Relaxed structures from a DFT study of an adlayer of NO on Al-terminated Al3Ti(110)

They can include metastable forms and reference structures, such as a clean host or a free molecule. Learned potentials proposed many of the starting structures, and made any amorphous part.

A slab (Al66NOTi18), relaxed in rev-vdW-DF2 with the first 48 atoms held:
86
Lattice="10.842 0 0 -2.7105 12.9145 0 0 0 25" pbc="T T F"
Al 1.355 2.152 6
Al 4.066 2.152 6
Al 6.776 2.152 6
Al 9.487 2.152 6
Al -1.355 6.457 6
Al 1.355 6.457 6
Al 4.066 6.457 6
Al 6.776 6.457 6
Al -1.355 10.762 6
Al 1.355 10.762 6
Al 4.066 10.762 6
Al 6.776 10.762 6
Al 0 0 7.355
Ti 2.711 0 7.355
Al 5.421 0 7.355
Ti 8.132 0 7.355
Ti 0 4.305 7.355
Al 2.71 4.305 7.355
Ti 5.421 4.305 7.355
Al 8.132 4.305 7.355
Al 0 8.61 7.355
Ti 2.711 8.61 7.355
Al 5.421 8.61 7.355
Ti 8.131 8.61 7.355
Al 1.355 2.152 8.71
Al 4.066 2.152 8.71
Al 6.776 2.152 8.71
Al 9.487 2.152 8.71
Al -1.355 6.457 8.71
Al 1.355 6.457 8.71
Al 4.066 6.457 8.71
Al 6.776 6.457 8.71
Al -1.355 10.762 8.71
Al 1.355 10.762 8.71
Al 4.066 10.762 8.71
Al 6.776 10.762 8.71
Ti 0 0 10.066
Al 2.711 0 10.066
Ti 5.421 0 10.066
Al 8.132 0 10.066
Al 0 4.305 10.066
Ti 2.71 4.305 10.066
Al 5.421 4.305 10.066
Ti 8.132 4.305 10.066
Ti 0 8.61 10.066
Al 2.711 8.61 10.066
Ti 5.421 8.61 10.066
Al 8.131 8.61 10.066
Al 1.354 2.148 11.41
Al 4.067 2.148 11.411
Al 6.768 2.168 11.414
Al 9.497 2.169 11.415
Al -1.352 6.459 11.405
Al 1.358 6.455 11.401
Al 4.064 6.458 11.403
Al 6.771 6.46 11.408
Al 4.059 10.738 11.393
Al 6.784 10.738 11.393
Al -1.356 10.762 11.417
Al 1.355 10.761 11.417
Ti 0.003 4.294 12.765
Ti 5.418 4.29 12.767
Al 8.132 4.351 12.836
Ti 2.707 8.59 12.784
Ti 8.133 8.573 12.8
Ti 0.001 12.891 12.775
Al -2.669 12.832 12.888
Al 2.668 12.831 12.884
Ti 8.132 0.072 12.976
Al 2.711 4.28 12.962
Al 0.001 8.571 12.979
Al 5.418 8.556 12.968
Al 1.383 2.096 14.061
Al 4.039 2.095 14.061
Al -1.343 6.418 14.07
Al 1.358 6.428 14.053
Al 4.059 6.426 14.055
Al 6.767 6.418 14.074
Al -1.347 10.716 14.08
Al 1.345 10.715 14.08
Al 4.047 10.68 14.053
Al 6.797 10.68 14.054
Al 6.659 2.426 14.227
Al 9.607 2.428 14.228
N 8.132 1.058 14.515
O 8.134 2.184 15.455

A slab (Al66NOTi18), relaxed in rev-vdW-DF2 with the first 48 atoms held:
86
Lattice="10.842 0 0 -2.7105 12.9145 0 0 0 25" pbc="T T F"
Al 1.355 2.152 6
Al 4.066 2.152 6
Al 6.776 2.152 6
Al 9.487 2.152 6
Al -1.355 6.457 6
Al 1.355 6.457 6
Al 4.066 6.457 6
Al 6.776 6.457 6
Al -1.355 10.762 6
Al 1.355 10.762 6
Al 4.066 10.762 6
Al 6.776 10.762 6
Al 0 0 7.355
Ti 2.711 0 7.355
Al 5.421 0 7.355
Ti 8.132 0 7.355
Ti 0 4.305 7.355
Al 2.71 4.305 7.355
Ti 5.421 4.305 7.355
Al 8.132 4.305 7.355
Al 0 8.61 7.355
Ti 2.711 8.61 7.355
Al 5.421 8.61 7.355
Ti 8.131 8.61 7.355
Al 1.355 2.152 8.71
Al 4.066 2.152 8.71
Al 6.776 2.152 8.71
Al 9.487 2.152 8.71
Al -1.355 6.457 8.71
Al 1.355 6.457 8.71
Al 4.066 6.457 8.71
Al 6.776 6.457 8.71
Al -1.355 10.762 8.71
Al 1.355 10.762 8.71
Al 4.066 10.762 8.71
Al 6.776 10.762 8.71
Ti 0 0 10.066
Al 2.711 0 10.066
Ti 5.421 0 10.066
Al 8.132 0 10.066
Al 0 4.305 10.066
Ti 2.71 4.305 10.066
Al 5.421 4.305 10.066
Ti 8.132 4.305 10.066
Ti 0 8.61 10.066
Al 2.711 8.61 10.066
Ti 5.421 8.61 10.066
Al 8.131 8.61 10.066
Al 4.082 2.123 11.416
Al 6.786 2.143 11.43
Al 1.361 2.163 11.397
Al 9.489 2.151 11.404
Al 1.325 6.48 11.387
Al 4.059 6.453 11.445
Al 6.77 6.468 11.407
Al 9.469 6.454 11.41
Al -1.348 10.773 11.406
Al 1.354 10.759 11.404
Al 4.068 10.757 11.401
Al 6.783 10.768 11.399
Ti 2.719 0.036 12.8
Ti -0.066 4.307 12.774
Al 2.522 4.339 12.774
Ti 2.723 8.587 12.798
Ti 8.173 8.66 12.758
Ti 5.443 12.889 12.757
Ti 5.381 4.309 12.877
Al 5.468 8.648 12.942
Al 2.747 12.867 12.915
Al 8.133 12.876 12.93
Al 8.105 4.316 13.014
Al 0.022 8.628 12.967
Al 1.297 2.091 14.047
Al 1.327 6.468 14.048
Al 6.877 6.598 14.048
Al 6.814 2.034 14.1
Al 9.457 2.145 14.052
N 3.789 3.832 14.091
Al -1.336 6.485 14.059
Al -1.321 10.777 14.064
Al 1.379 10.781 14.065
Al 4.089 10.752 14.064
Al 6.796 10.758 14.063
Al 4.125 1.964 14.243
Al 4.116 6.659 14.233
O 4.583 4.901 14.711

A slab (Al66NOTi18), relaxed in rev-vdW-DF2 with the first 48 atoms held:
86
Lattice="10.842 0 0 -2.7105 12.9145 0 0 0 25" pbc="T T F"
Al 1.355 2.152 6
Al 4.066 2.152 6
Al 6.776 2.152 6
Al 9.487 2.152 6
Al -1.355 6.457 6
Al 1.355 6.457 6
Al 4.066 6.457 6
Al 6.776 6.457 6
Al -1.355 10.762 6
Al 1.355 10.762 6
Al 4.066 10.762 6
Al 6.776 10.762 6
Al 0 0 7.355
Ti 2.711 0 7.355
Al 5.421 0 7.355
Ti 8.132 0 7.355
Ti 0 4.305 7.355
Al 2.71 4.305 7.355
Ti 5.421 4.305 7.355
Al 8.132 4.305 7.355
Al 0 8.61 7.355
Ti 2.711 8.61 7.355
Al 5.421 8.61 7.355
Ti 8.131 8.61 7.355
Al 1.355 2.152 8.71
Al 4.066 2.152 8.71
Al 6.776 2.152 8.71
Al 9.487 2.152 8.71
Al -1.355 6.457 8.71
Al 1.355 6.457 8.71
Al 4.066 6.457 8.71
Al 6.776 6.457 8.71
Al -1.355 10.762 8.71
Al 1.355 10.762 8.71
Al 4.066 10.762 8.71
Al 6.776 10.762 8.71
Ti 0 0 10.066
Al 2.711 0 10.066
Ti 5.421 0 10.066
Al 8.132 0 10.066
Al 0 4.305 10.066
Ti 2.71 4.305 10.066
Al 5.421 4.305 10.066
Ti 8.132 4.305 10.066
Ti 0 8.61 10.066
Al 2.711 8.61 10.066
Ti 5.421 8.61 10.066
Al 8.131 8.61 10.066
Al 4.065 2.15 11.409
Al 6.777 2.149 11.405
Al 1.355 2.157 11.404
Al 9.486 2.154 11.402
Al -1.351 6.462 11.411
Al 1.346 6.465 11.408
Al 4.075 6.466 11.408
Al 6.772 6.462 11.41
Al -1.352 10.757 11.407
Al 1.35 10.756 11.433
Al 4.072 10.754 11.434
Al 6.772 10.756 11.406
Ti 2.7 0.005 12.767
Ti 8.14 0.007 12.764
Ti -0.008 4.288 12.779
Ti 5.426 4.276 12.789
Ti 8.131 8.59 12.752
Al 5.421 0.014 12.892
Al -0.033 8.593 12.898
Al 5.452 8.595 12.9
Al -0.001 0.005 12.953
Al 2.707 4.248 12.951
Al 8.132 4.285 12.978
Ti 2.709 8.666 13.138
Al 1.346 2.135 14.063
Al 4.062 2.13 14.072
Al 6.786 2.134 14.066
Al 9.485 2.139 14.059
Al 1.326 6.348 14.058
Al 4.093 6.348 14.058
Al 6.777 6.444 14.063
Al 9.482 6.444 14.064
Al -1.414 10.728 14.058
Al 6.834 10.73 14.058
Al 1.153 10.952 14.162
Al 4.265 10.955 14.163
N 2.71 10.109 14.744
O 2.711 8.71 15.07

A slab (Al66NOTi18), relaxed in rev-vdW-DF2 with the first 48 atoms held:
86
Lattice="10.842 0 0 -2.7105 12.9145 0 0 0 25" pbc="T T F"
Al 1.355 2.152 6
Al 4.066 2.152 6
Al 6.776 2.152 6
Al 9.487 2.152 6
Al -1.355 6.457 6
Al 1.355 6.457 6
Al 4.066 6.457 6
Al 6.776 6.457 6
Al -1.355 10.762 6
Al 1.355 10.762 6
Al 4.066 10.762 6
Al 6.776 10.762 6
Al 0 0 7.355
Ti 2.711 0 7.355
Al 5.421 0 7.355
Ti 8.132 0 7.355
Ti 0 4.305 7.355
Al 2.71 4.305 7.355
Ti 5.421 4.305 7.355
Al 8.132 4.305 7.355
Al 0 8.61 7.355
Ti 2.711 8.61 7.355
Al 5.421 8.61 7.355
Ti 8.131 8.61 7.355
Al 1.355 2.152 8.71
Al 4.066 2.152 8.71
Al 6.776 2.152 8.71
Al 9.487 2.152 8.71
Al -1.355 6.457 8.71
Al 1.355 6.457 8.71
Al 4.066 6.457 8.71
Al 6.776 6.457 8.71
Al -1.355 10.762 8.71
Al 1.355 10.762 8.71
Al 4.066 10.762 8.71
Al 6.776 10.762 8.71
Ti 0 0 10.066
Al 2.711 0 10.066
Ti 5.421 0 10.066
Al 8.132 0 10.066
Al 0 4.305 10.066
Ti 2.71 4.305 10.066
Al 5.421 4.305 10.066
Ti 8.132 4.305 10.066
Ti 0 8.61 10.066
Al 2.711 8.61 10.066
Ti 5.421 8.61 10.066
Al 8.131 8.61 10.066
Al 1.357 2.149 11.413
Al 4.07 2.154 11.406
Al 6.781 2.16 11.406
Al 9.49 2.156 11.411
Al 6.771 6.448 11.395
Al -1.353 6.457 11.404
Al 1.35 6.467 11.415
Al 4.069 6.464 11.409
Al -1.337 10.771 11.424
Al 1.354 10.759 11.389
Al 4.061 10.768 11.398
Al 6.764 10.751 11.413
Ti 8.135 0.007 12.781
Ti 0.008 4.304 12.795
Ti 5.428 4.304 12.783
Ti 2.719 8.598 12.76
Ti 0.014 12.905 12.773
Al 0.015 0.015 12.927
Al 0.033 8.604 12.939
Al 5.392 8.59 12.872
Al 5.436 0.017 12.955
Al 2.72 4.288 12.975
Al 8.139 4.302 12.97
Ti 8.135 8.688 12.965
Al 1.438 10.744 14.029
Al 4.029 10.728 14.049
Al 1.374 2.14 14.074
Al 4.073 2.142 14.061
Al 6.78 2.155 14.064
Al 9.494 2.163 14.068
Al 1.372 6.439 14.073
Al 4.074 6.441 14.065
Al 6.765 6.428 14.055
Al -1.333 6.454 14.065
Al 6.61 10.916 14.114
Al -1.147 10.972 14.271
N 8.055 9.792 14.567
O -1.975 10.242 15.683

A slab (Al66NOTi18), relaxed in rev-vdW-DF2 with the first 48 atoms held:
86
Lattice="10.842 0 0 -2.7105 12.9145 0 0 0 25" pbc="T T F"
Al 1.355 2.152 6
Al 4.066 2.152 6
Al 6.776 2.152 6
Al 9.487 2.152 6
Al -1.355 6.457 6
Al 1.355 6.457 6
Al 4.066 6.457 6
Al 6.776 6.457 6
Al -1.355 10.762 6
Al 1.355 10.762 6
Al 4.066 10.762 6
Al 6.776 10.762 6
Al 0 0 7.355
Ti 2.711 0 7.355
Al 5.421 0 7.355
Ti 8.132 0 7.355
Ti 0 4.305 7.355
Al 2.71 4.305 7.355
Ti 5.421 4.305 7.355
Al 8.132 4.305 7.355
Al 0 8.61 7.355
Ti 2.711 8.61 7.355
Al 5.421 8.61 7.355
Ti 8.131 8.61 7.355
Al 1.355 2.152 8.71
Al 4.066 2.152 8.71
Al 6.776 2.152 8.71
Al 9.487 2.152 8.71
Al -1.355 6.457 8.71
Al 1.355 6.457 8.71
Al 4.066 6.457 8.71
Al 6.776 6.457 8.71
Al -1.355 10.762 8.71
Al 1.355 10.762 8.71
Al 4.066 10.762 8.71
Al 6.776 10.762 8.71
Ti 0 0 10.066
Al 2.711 0 10.066
Ti 5.421 0 10.066
Al 8.132 0 10.066
Al 0 4.305 10.066
Ti 2.71 4.305 10.066
Al 5.421 4.305 10.066
Ti 8.132 4.305 10.066
Ti 0 8.61 10.066
Al 2.711 8.61 10.066
Ti 5.421 8.61 10.066
Al 8.131 8.61 10.066
Al 1.347 2.15 11.391
Al 4.07 2.136 11.436
Al 6.781 2.144 11.396
Al 9.482 2.149 11.408
Al 1.339 6.471 11.397
Al 4.077 6.478 11.431
Al 6.783 6.459 11.405
Al 9.485 6.46 11.408
Al -1.358 10.771 11.413
Al 1.346 10.757 11.415
Al 4.056 10.758 11.407
Al 6.771 10.764 11.412
Al 2.552 4.328 12.74
Ti 2.706 0.045 12.808
Ti -0.059 4.303 12.768
Ti 5.389 4.296 12.792
Ti 2.703 8.57 12.817
Ti 8.134 8.627 12.771
Ti 5.423 12.899 12.77
Al 8.107 4.311 12.984
Al -0.01 8.628 12.967
Al 5.431 8.631 12.963
Al 2.727 12.863 12.952
Al 8.125 12.897 12.964
Al 6.788 2.107 14.04
Al 9.461 2.149 14.056
Al 1.309 2.163 14.058
N 3.914 4.441 14.12
Al 1.289 6.463 14.061
Al 6.787 6.539 14.062
Al 9.459 6.463 14.056
Al 4.073 10.732 14.072
Al -1.352 10.775 14.07
Al 1.349 10.77 14.081
Al 6.78 10.76 14.069
Al 4.06 6.431 14.199
Al 4.095 2.029 14.27
O 3.543 3.517 15.19

A slab (Al66N4O4Ti18), relaxed in rev-vdW-DF2 with the first 48 atoms held:
92
Lattice="10.842 0 0 -2.7105 12.9145 0 0 0 25" pbc="T T F"
Al 1.355 2.152 6
Al 4.066 2.152 6
Al 6.776 2.152 6
Al 9.487 2.152 6
Al -1.355 6.457 6
Al 1.355 6.457 6
Al 4.066 6.457 6
Al 6.776 6.457 6
Al -1.355 10.762 6
Al 1.355 10.762 6
Al 4.066 10.762 6
Al 6.776 10.762 6
Al 0 0 7.355
Ti 2.711 0 7.355
Al 5.421 0 7.355
Ti 8.132 0 7.355
Ti 0 4.305 7.355
Al 2.71 4.305 7.355
Ti 5.421 4.305 7.355
Al 8.132 4.305 7.355
Al 0 8.61 7.355
Ti 2.711 8.61 7.355
Al 5.421 8.61 7.355
Ti 8.131 8.61 7.355
Al 1.355 2.152 8.71
Al 4.066 2.152 8.71
Al 6.776 2.152 8.71
Al 9.487 2.152 8.71
Al -1.355 6.457 8.71
Al 1.355 6.457 8.71
Al 4.066 6.457 8.71
Al 6.776 6.457 8.71
Al -1.355 10.762 8.71
Al 1.355 10.762 8.71
Al 4.066 10.762 8.71
Al 6.776 10.762 8.71
Ti 0 0 10.066
Al 2.711 0 10.066
Ti 5.421 0 10.066
Al 8.132 0 10.066
Al 0 4.305 10.066
Ti 2.71 4.305 10.066
Al 5.421 4.305 10.066
Ti 8.132 4.305 10.066
Ti 0 8.61 10.066
Al 2.711 8.61 10.066
Ti 5.421 8.61 10.066
Al 8.131 8.61 10.066
Al 1.354 2.14 11.395
Al 4.068 2.127 11.399
Al 6.771 2.143 11.424
Al 9.473 2.153 11.422
Al 1.44 6.439 11.437
Al 4.125 6.464 11.42
Al 9.466 6.46 11.43
Al 4.052 10.738 11.403
Al -1.377 10.806 11.411
Al 1.345 10.758 11.401
Al 6.775 10.758 11.428
Al 6.799 6.449 11.453
Ti 5.432 4.214 12.69
Al 0.157 8.529 12.68
Al 10.808 0.014 12.792
Al 8.121 4.269 12.789
Ti 2.796 8.661 12.825
Al 2.663 12.771 12.831
Ti -0.028 12.864 12.796
Al 2.767 4.163 12.855
Ti 8.217 8.642 12.873
Ti 8.092 0.098 12.996
Al 5.499 8.508 12.99
Ti 0.037 4.417 13.189
Al 1.517 2.017 14.108
Al 4.094 2.049 14.053
Al 4.12 6.214 14.066
N -0.973 9.134 14.093
Al 4.174 10.659 14.111
Al 6.758 10.756 14.118
Al 1.143 10.89 14.129
Al 9.392 2.232 14.173
Al 6.69 6.195 14.152
Al 6.628 2.443 14.272
Al -1.507 10.982 14.257
N 0.104 5.855 14.43
Al 1.663 6.815 14.387
Al 9.188 6.345 14.533
N 7.901 0.94 14.647
N 2.555 9.797 14.646
O 0.085 2.84 14.744
O 8.977 8.151 14.744
O 2.548 8.388 15.011
O 8.062 2.166 15.499

A slab (Al66N4O4Ti18), relaxed in rev-vdW-DF2 with the first 48 atoms held:
92
Lattice="10.842 0 0 -2.7105 12.9145 0 0 0 25" pbc="T T F"
Al 1.355 2.152 6
Al 4.066 2.152 6
Al 6.776 2.152 6
Al 9.487 2.152 6
Al -1.355 6.457 6
Al 1.355 6.457 6
Al 4.066 6.457 6
Al 6.776 6.457 6
Al -1.355 10.762 6
Al 1.355 10.762 6
Al 4.066 10.762 6
Al 6.776 10.762 6
Al 0 0 7.355
Ti 2.711 0 7.355
Al 5.421 0 7.355
Ti 8.132 0 7.355
Ti 0 4.305 7.355
Al 2.71 4.305 7.355
Ti 5.421 4.305 7.355
Al 8.132 4.305 7.355
Al 0 8.61 7.355
Ti 2.711 8.61 7.355
Al 5.421 8.61 7.355
Ti 8.131 8.61 7.355
Al 1.355 2.152 8.71
Al 4.066 2.152 8.71
Al 6.776 2.152 8.71
Al 9.487 2.152 8.71
Al -1.355 6.457 8.71
Al 1.355 6.457 8.71
Al 4.066 6.457 8.71
Al 6.776 6.457 8.71
Al -1.355 10.762 8.71
Al 1.355 10.762 8.71
Al 4.066 10.762 8.71
Al 6.776 10.762 8.71
Ti 0 0 10.066
Al 2.711 0 10.066
Ti 5.421 0 10.066
Al 8.132 0 10.066
Al 0 4.305 10.066
Ti 2.71 4.305 10.066
Al 5.421 4.305 10.066
Ti 8.132 4.305 10.066
Ti 0 8.61 10.066
Al 2.711 8.61 10.066
Ti 5.421 8.61 10.066
Al 8.131 8.61 10.066
Al 4.049 2.123 11.396
Al 6.777 2.116 11.392
Al 9.508 2.104 11.433
Al 9.477 6.428 11.441
Al 1.334 6.476 11.416
Al 6.755 6.475 11.387
Al -1.34 10.748 11.393
Al 1.373 10.76 11.391
Al 6.801 10.76 11.425
Al 1.353 2.129 11.458
Al 4.028 6.481 11.46
Al 4.082 10.811 11.468
Al 7.959 4.195 12.711
Ti 8.177 8.51 12.743
Ti -0.001 12.847 12.729
Ti -0.063 4.278 12.834
Al 5.46 8.62 12.784
Ti 2.731 8.746 12.838
Al 2.678 12.835 12.84
Ti 8.141 0.093 12.855
Al 2.631 4.174 12.937
Al 0.043 8.611 12.893
Al -2.68 12.802 12.9
Ti 5.351 4.379 13.01
Al 3.956 2.015 14.067
Al 6.535 2.07 14.084
N 9.196 3.752 14.068
Al 1.446 6.438 14.053
Al 6.897 10.509 14.131
Al -1.356 10.673 14.056
Al 1.24 10.796 14.101
Al 1.389 1.926 14.159
Al -1.232 6.629 14.238
Al 6.835 6.711 14.175
Al 9.695 1.95 14.392
Al 4.402 11.058 14.35
N 5.325 5.419 14.495
Al 3.904 7.11 14.511
N 2.881 9.993 14.586
O -0.86 4.848 14.686
N 8.032 1.147 14.76
O 5.305 12.633 15.011
O 2.858 8.593 15.053
O 5.396 6.507 15.478

A slab (Al66N4O4Ti18), relaxed in rev-vdW-DF2 with the first 48 atoms held:
92
Lattice="10.842 0 0 -2.7105 12.9145 0 0 0 25" pbc="T T F"
Al 1.355 2.152 6
Al 4.066 2.152 6
Al 6.776 2.152 6
Al 9.487 2.152 6
Al -1.355 6.457 6
Al 1.355 6.457 6
Al 4.066 6.457 6
Al 6.776 6.457 6
Al -1.355 10.762 6
Al 1.355 10.762 6
Al 4.066 10.762 6
Al 6.776 10.762 6
Al 0 0 7.355
Ti 2.711 0 7.355
Al 5.421 0 7.355
Ti 8.132 0 7.355
Ti 0 4.305 7.355
Al 2.71 4.305 7.355
Ti 5.421 4.305 7.355
Al 8.132 4.305 7.355
Al 0 8.61 7.355
Ti 2.711 8.61 7.355
Al 5.421 8.61 7.355
Ti 8.131 8.61 7.355
Al 1.355 2.152 8.71
Al 4.066 2.152 8.71
Al 6.776 2.152 8.71
Al 9.487 2.152 8.71
Al -1.355 6.457 8.71
Al 1.355 6.457 8.71
Al 4.066 6.457 8.71
Al 6.776 6.457 8.71
Al -1.355 10.762 8.71
Al 1.355 10.762 8.71
Al 4.066 10.762 8.71
Al 6.776 10.762 8.71
Ti 0 0 10.066
Al 2.711 0 10.066
Ti 5.421 0 10.066
Al 8.132 0 10.066
Al 0 4.305 10.066
Ti 2.71 4.305 10.066
Al 5.421 4.305 10.066
Ti 8.132 4.305 10.066
Ti 0 8.61 10.066
Al 2.711 8.61 10.066
Ti 5.421 8.61 10.066
Al 8.131 8.61 10.066
Al 4.023 2.128 11.393
Al 9.51 2.102 11.428
Al 6.77 2.156 11.411
Al 1.313 6.453 11.397
Al 4.027 6.467 11.439
Al -1.351 10.779 11.384
Al 1.338 10.762 11.402
Al 6.809 10.794 11.401
Al 1.337 2.149 11.453
Al 6.753 6.468 11.549
Al 9.469 6.474 11.465
Al 4.099 10.829 11.458
Al 7.948 4.236 12.7
Ti 5.277 4.282 12.723
Ti 8.182 8.64 12.738
Ti -0.022 12.9 12.725
Al 5.368 0.04 12.786
Al 0.037 8.692 12.831
Al 5.479 8.731 12.802
Ti 8.134 0.104 12.854
Ti -0.081 4.307 12.867
Al -2.694 12.88 12.884
Al 2.615 4.293 13.005
N 6.661 5.449 13.341
Ti 2.741 8.794 13.295
N 9.133 3.746 14.049
Al -1.364 10.742 14.047
Al 1.358 2 14.144
Al 3.928 2.106 14.092
Al 6.487 2.072 14.096
Al 1.212 6.492 14.117
Al 6.876 10.657 14.085
Al 1.211 11.059 14.17
Al -1.305 6.74 14.287
Al 9.674 1.974 14.421
Al 4.193 6.341 14.394
Al 4.348 11.142 14.375
Al 6.881 6.937 14.464
N 2.79 10.21 14.544
O -0.975 4.9 14.664
O 2.708 7.278 14.651
N 8.003 1.188 14.767
O 5.243 12.68 15.038
O 5.461 6.857 15.448

A slab (Al66N4O4Ti18), relaxed in rev-vdW-DF2 with the first 48 atoms held:
92
Lattice="10.842 0 0 -2.7105 12.9145 0 0 0 25" pbc="T T F"
Al 1.355 2.152 6
Al 4.066 2.152 6
Al 6.776 2.152 6
Al 9.487 2.152 6
Al -1.355 6.457 6
Al 1.355 6.457 6
Al 4.066 6.457 6
Al 6.776 6.457 6
Al -1.355 10.762 6
Al 1.355 10.762 6
Al 4.066 10.762 6
Al 6.776 10.762 6
Al 0 0 7.355
Ti 2.711 0 7.355
Al 5.421 0 7.355
Ti 8.132 0 7.355
Ti 0 4.305 7.355
Al 2.71 4.305 7.355
Ti 5.421 4.305 7.355
Al 8.132 4.305 7.355
Al 0 8.61 7.355
Ti 2.711 8.61 7.355
Al 5.421 8.61 7.355
Ti 8.131 8.61 7.355
Al 1.355 2.152 8.71
Al 4.066 2.152 8.71
Al 6.776 2.152 8.71
Al 9.487 2.152 8.71
Al -1.355 6.457 8.71
Al 1.355 6.457 8.71
Al 4.066 6.457 8.71
Al 6.776 6.457 8.71
Al -1.355 10.762 8.71
Al 1.355 10.762 8.71
Al 4.066 10.762 8.71
Al 6.776 10.762 8.71
Ti 0 0 10.066
Al 2.711 0 10.066
Ti 5.421 0 10.066
Al 8.132 0 10.066
Al 0 4.305 10.066
Ti 2.71 4.305 10.066
Al 5.421 4.305 10.066
Ti 8.132 4.305 10.066
Ti 0 8.61 10.066
Al 2.711 8.61 10.066
Ti 5.421 8.61 10.066
Al 8.131 8.61 10.066
Al 1.363 2.133 11.426
Al 4.073 2.102 11.405
Al 6.786 2.154 11.386
Al 1.336 6.463 11.429
Al 6.774 6.469 11.378
Al 9.478 6.451 11.393
Al -1.343 10.736 11.403
Al 1.358 10.736 11.416
Al 4.055 10.744 11.389
Al 6.785 10.724 11.391
Al 9.497 2.175 11.465
Al 4.049 6.486 11.457
Ti 8.128 8.538 12.744
Al 8.125 4.248 12.756
Ti -0.007 4.33 12.829
Al 5.432 8.591 12.787
Ti 0.013 12.814 12.763
Al 2.695 4.079 12.855
Ti 5.418 4.346 12.939
Al -0.023 8.495 12.9
Ti 2.696 8.683 12.856
Al -2.67 12.741 12.888
Al 2.683 12.744 12.912
Ti 8.127 0.047 12.983
Al 1.358 1.898 14.113
Al 4.017 1.963 14.092
Al 1.542 6.213 14.116
Al 9.308 6.434 14.076
Al 6.77 6.634 14.146
Al -1.389 10.624 14.073
Al 6.865 10.599 14.086
Al 1.193 10.699 14.139
Al 4.282 10.738 14.104
Al 6.637 2.226 14.161
N 8.235 1.044 14.495
Al 9.694 2.556 14.452
N 5.322 5.309 14.475
Al 3.902 6.989 14.529
N -0.078 5.456 14.678
N 2.768 9.837 14.702
O -0.092 4.031 15.01
O 2.792 8.426 15.069
O 8.11 2.173 15.426
O 5.394 6.383 15.483

A slab (Al66N6O6Ti18), relaxed in rev-vdW-DF2 with the first 48 atoms held:
96
Lattice="10.842 0 0 -2.7105 12.9145 0 0 0 25" pbc="T T F"
Al 1.355 2.152 6
Al 4.066 2.152 6
Al 6.776 2.152 6
Al 9.487 2.152 6
Al -1.355 6.457 6
Al 1.355 6.457 6
Al 4.066 6.457 6
Al 6.776 6.457 6
Al -1.355 10.762 6
Al 1.355 10.762 6
Al 4.066 10.762 6
Al 6.776 10.762 6
Al 0 0 7.355
Ti 2.711 0 7.355
Al 5.421 0 7.355
Ti 8.132 0 7.355
Ti 0 4.305 7.355
Al 2.71 4.305 7.355
Ti 5.421 4.305 7.355
Al 8.132 4.305 7.355
Al 0 8.61 7.355
Ti 2.711 8.61 7.355
Al 5.421 8.61 7.355
Ti 8.131 8.61 7.355
Al 1.355 2.152 8.71
Al 4.066 2.152 8.71
Al 6.776 2.152 8.71
Al 9.487 2.152 8.71
Al -1.355 6.457 8.71
Al 1.355 6.457 8.71
Al 4.066 6.457 8.71
Al 6.776 6.457 8.71
Al -1.355 10.762 8.71
Al 1.355 10.762 8.71
Al 4.066 10.762 8.71
Al 6.776 10.762 8.71
Ti 0 0 10.066
Al 2.711 0 10.066
Ti 5.421 0 10.066
Al 8.132 0 10.066
Al 0 4.305 10.066
Ti 2.71 4.305 10.066
Al 5.421 4.305 10.066
Ti 8.132 4.305 10.066
Ti 0 8.61 10.066
Al 2.711 8.61 10.066
Ti 5.421 8.61 10.066
Al 8.131 8.61 10.066
Al 4.09 2.13 11.39
Al 6.809 2.131 11.353
Al 1.374 2.157 11.44
Al 6.796 6.407 11.385
Al -1.349 6.461 11.422
Al 1.343 6.462 11.391
Al -1.366 10.738 11.422
Al 6.774 10.711 11.447
Al 4.014 10.773 11.355
Al 9.52 2.19 11.458
Al 4.025 6.453 11.482
Al 1.347 10.763 11.467
Al 8.209 4.276 12.748
Al 5.248 8.632 12.651
Al 2.751 4.139 12.814
Ti 2.632 8.655 12.784
Al -2.648 12.78 12.796
Ti 0.087 4.402 12.857
Ti 7.984 8.547 12.898
Al -0.089 8.553 12.928
Al 2.73 12.794 12.863
Ti 2.779 0.035 12.955
Ti 8.157 0.045 12.992
Ti 5.447 4.32 12.95
Al 1.637 6.439 14.048
Al 4.188 10.8 14.03
Al 1.158 1.928 14.137
Al 6.86 2.281 14.086
Al 9.369 6.445 14.138
Al -1.34 10.742 14.128
Al 4.291 2.112 14.164
Al 6.864 6.201 14.195
N 6.189 7.978 14.226
Al 1.245 10.633 14.239
Al 6.886 10.805 14.256
N 5.064 5.308 14.44
N 8.298 1.005 14.521
Al 9.692 2.736 14.568
N 2.692 0.985 14.659
N 0.072 5.565 14.68
N 2.819 9.752 14.731
Al 4.067 7.678 14.845
O 7.133 9.001 14.752
O 0.029 4.145 15.034
O 8.194 2.102 15.49
O 4.509 6.003 15.46
O 3.541 1.539 15.681
O 3.387 8.966 15.876
